Relaxed structures from a DFT study of Y on Al's site paired with one Al vacancy in Al3Y (P63/mmc)

They can include metastable forms and reference structures, such as a clean host or a free molecule. Learned potentials proposed many of the starting structures, and made any amorphous part.

A periodic cell (Al70Y25), relaxed in r2SCAN:
95
Lattice="6.2992 -10.9106 0 -6.2992 -10.9106 0 0 0 -13.7064" pbc="T T T"
Y 0.006 -18.205 -12.584
Al -1.74 -15.553 -12.562
Y -3.139 -12.719 -12.567
Y 3.123 -12.724 -12.561
Al -0.005 -12.482 -12.57
Al 4.926 -10.151 -12.563
Al -4.943 -10.148 -12.564
Al -1.378 -10.119 -12.57
Al 1.365 -10.118 -12.567
Y -0.004 -7.244 -12.564
Al 3.181 -7.014 -12.563
Al -1.811 -4.637 -12.552
Al 1.797 -4.63 -12.551
Al -0.011 -1.632 -12.55
Al 1.757 -15.556 -12.545
Al -3.174 -7.006 -12.545
Al -0.003 -20.251 -10.29
Al -1.73 -17.148 -10.288
Al 1.742 -17.15 -10.282
Al -3.12 -14.764 -10.28
Al 3.137 -14.783 -10.265
Y 0.004 -14.514 -10.273
Al -4.929 -11.732 -10.284
Al -1.373 -11.691 -10.268
Al 1.358 -11.686 -10.267
Al 4.917 -11.736 -10.282
Al -0.012 -9.329 -10.332
Y -3.175 -9.092 -10.322
Y 3.162 -9.086 -10.313
Al -1.852 -6.213 -10.29
Al 1.842 -6.219 -10.315
Y -0.008 -3.675 -10.255
Y 0.009 -7.189 -8.212
Y 0.029 -18.194 -7.981
Al -1.744 -15.563 -7.999
Al 1.82 -15.547 -8.005
Y -3.148 -12.746 -7.996
Y 3.122 -12.718 -7.998
Al -0.005 -12.463 -7.966
Al -4.919 -10.145 -8.022
Al -1.427 -10.09 -8.039
Al 1.384 -10.086 -8.038
Al 4.931 -10.142 -8.022
Al -3.099 -7.044 -8.003
Al 3.164 -7.04 -8.007
Al 1.799 -4.66 -8.002
Al -0.011 -1.607 -8.005
Al -0.006 -20.284 -5.705
Al -1.782 -17.161 -5.705
Al 1.8 -17.163 -5.714
Al -3.156 -14.787 -5.715
Al 3.192 -14.82 -5.748
Y 0.01 -14.532 -5.715
Al 4.912 -11.751 -5.719
Al -4.926 -11.746 -5.713
Al -1.384 -11.641 -5.711
Al 1.368 -11.633 -5.715
Y -3.292 -9.12 -5.7
Y 3.27 -9.106 -5.712
Y -0.021 -8.891 -5.716
Al -1.767 -6.25 -5.718
Al 1.757 -6.259 -5.714
Y 0.001 -3.648 -5.739
Al -0.004 -12.469 -3.456
Y 0.008 -18.209 -3.424
Al -1.761 -15.57 -3.428
Al 1.786 -15.573 -3.448
Y 3.137 -12.755 -3.436
Y -3.154 -12.748 -3.426
Al -4.943 -10.16 -3.401
Al 4.922 -10.164 -3.404
Al -1.41 -10.101 -3.381
Al 1.394 -10.099 -3.388
Al -3.135 -7.035 -3.435
Al 3.148 -7.036 -3.417
Al -1.789 -4.652 -3.428
Al 1.78 -4.648 -3.431
Al -0.012 -1.635 -3.43
Y 0.002 -7.175 -3.207
Y 0.009 -14.527 -1.153
Al -1.372 -11.697 -1.157
Al 1.364 -11.697 -1.159
Al -0.012 -20.272 -1.139
Al -1.748 -17.144 -1.143
Al 1.77 -17.131 -1.144
Al -3.126 -14.766 -1.139
Al 3.133 -14.771 -1.14
Al -4.938 -11.737 -1.135
Al 4.913 -11.742 -1.137
Al -0.005 -9.337 -1.092
Y -3.179 -9.081 -1.111
Y 3.163 -9.084 -1.113
Al -1.838 -6.213 -1.106
Al 1.835 -6.217 -1.106
Y -0.007 -3.672 -1.13

A periodic cell (Al70Y25), relaxed in r2SCAN:
95
Lattice="6.2992 -10.9106 0 -6.2992 -10.9106 0 0 0 -13.7064" pbc="T T T"
Y 0.008 -18.213 -12.566
Al -1.738 -15.554 -12.566
Al 1.753 -15.548 -12.566
Y -3.139 -12.713 -12.566
Y 3.139 -12.713 -12.566
Al 0.009 -12.475 -12.566
Al -4.962 -10.16 -12.566
Al 4.93 -10.153 -12.566
Al -1.36 -10.12 -12.566
Al 1.379 -10.121 -12.566
Y 0.006 -7.244 -12.566
Al -3.175 -7.006 -12.566
Al 3.19 -7.02 -12.566
Al -1.805 -4.623 -12.566
Al 1.816 -4.633 -12.566
Al -0.014 -1.605 -12.566
Al -0.013 -20.271 -10.267
Al -1.732 -17.15 -10.285
Al 1.747 -17.144 -10.28
Al -3.115 -14.764 -10.291
Al 3.13 -14.743 -10.27
Y 0.005 -14.52 -10.275
Al -4.943 -11.731 -10.269
Al -1.364 -11.693 -10.266
Al 1.384 -11.699 -10.252
Al 4.92 -11.73 -10.274
Al 0.005 -9.338 -10.33
Y -3.176 -9.087 -10.332
Y 3.173 -9.084 -10.313
Al -1.836 -6.214 -10.315
Al 1.847 -6.221 -10.319
Y 0.008 -3.661 -10.287
Y 0.01 -7.168 -8.214
Y 0.005 -18.209 -7.984
Al -1.759 -15.575 -8
Al 1.768 -15.571 -7.997
Y -3.151 -12.754 -8.001
Y 3.155 -12.742 -7.959
Al -0.002 -12.465 -7.965
Al -4.937 -10.157 -8.022
Al 4.926 -10.167 -8.004
Al -1.419 -10.1 -8.048
Al 1.407 -10.098 -8.029
Al -3.145 -7.055 -8.013
Al 3.157 -7.047 -8.008
Al 1.803 -4.659 -8.003
Al -1.787 -4.645 -8.002
Al -0.015 -1.596 -7.98
Al -0.062 -20.334 -5.713
Al -1.786 -17.173 -5.713
Al 1.781 -17.17 -5.713
Al -3.157 -14.785 -5.713
Al 3.167 -14.803 -5.713
Y 0 -14.54 -5.712
Al -4.957 -11.783 -5.713
Al -1.4 -11.654 -5.713
Al 1.37 -11.631 -5.713
Y -3.322 -9.131 -5.713
Y 3.254 -9.094 -5.714
Y -0.038 -8.896 -5.714
Al -1.763 -6.267 -5.713
Al 1.766 -6.274 -5.714
Y 0.026 -3.674 -5.715
Y 3.155 -12.742 -3.466
Al -0.001 -12.465 -3.461
Y 0.005 -18.21 -3.442
Al -1.76 -15.576 -3.425
Al 1.769 -15.571 -3.428
Y -3.151 -12.754 -3.425
Al -4.938 -10.158 -3.404
Al 4.926 -10.167 -3.423
Al -1.418 -10.1 -3.378
Al 1.407 -10.097 -3.397
Al -3.145 -7.054 -3.413
Al 3.157 -7.048 -3.418
Al 1.802 -4.659 -3.424
Al -1.786 -4.644 -3.424
Al -0.016 -1.597 -3.446
Y 0.01 -7.168 -3.212
Al -0.013 -20.271 -1.159
Al 3.13 -14.743 -1.156
Y 0.005 -14.52 -1.15
Al -4.943 -11.731 -1.157
Al -1.365 -11.693 -1.16
Al 1.384 -11.699 -1.174
Al 4.92 -11.73 -1.152
Al -1.731 -17.15 -1.14
Al 1.746 -17.144 -1.145
Al -3.115 -14.764 -1.135
Al 0.005 -9.338 -1.097
Y -3.177 -9.088 -1.094
Y 3.173 -9.084 -1.113
Al -1.836 -6.213 -1.111
Al 1.847 -6.221 -1.107
Y 0.008 -3.661 -1.139
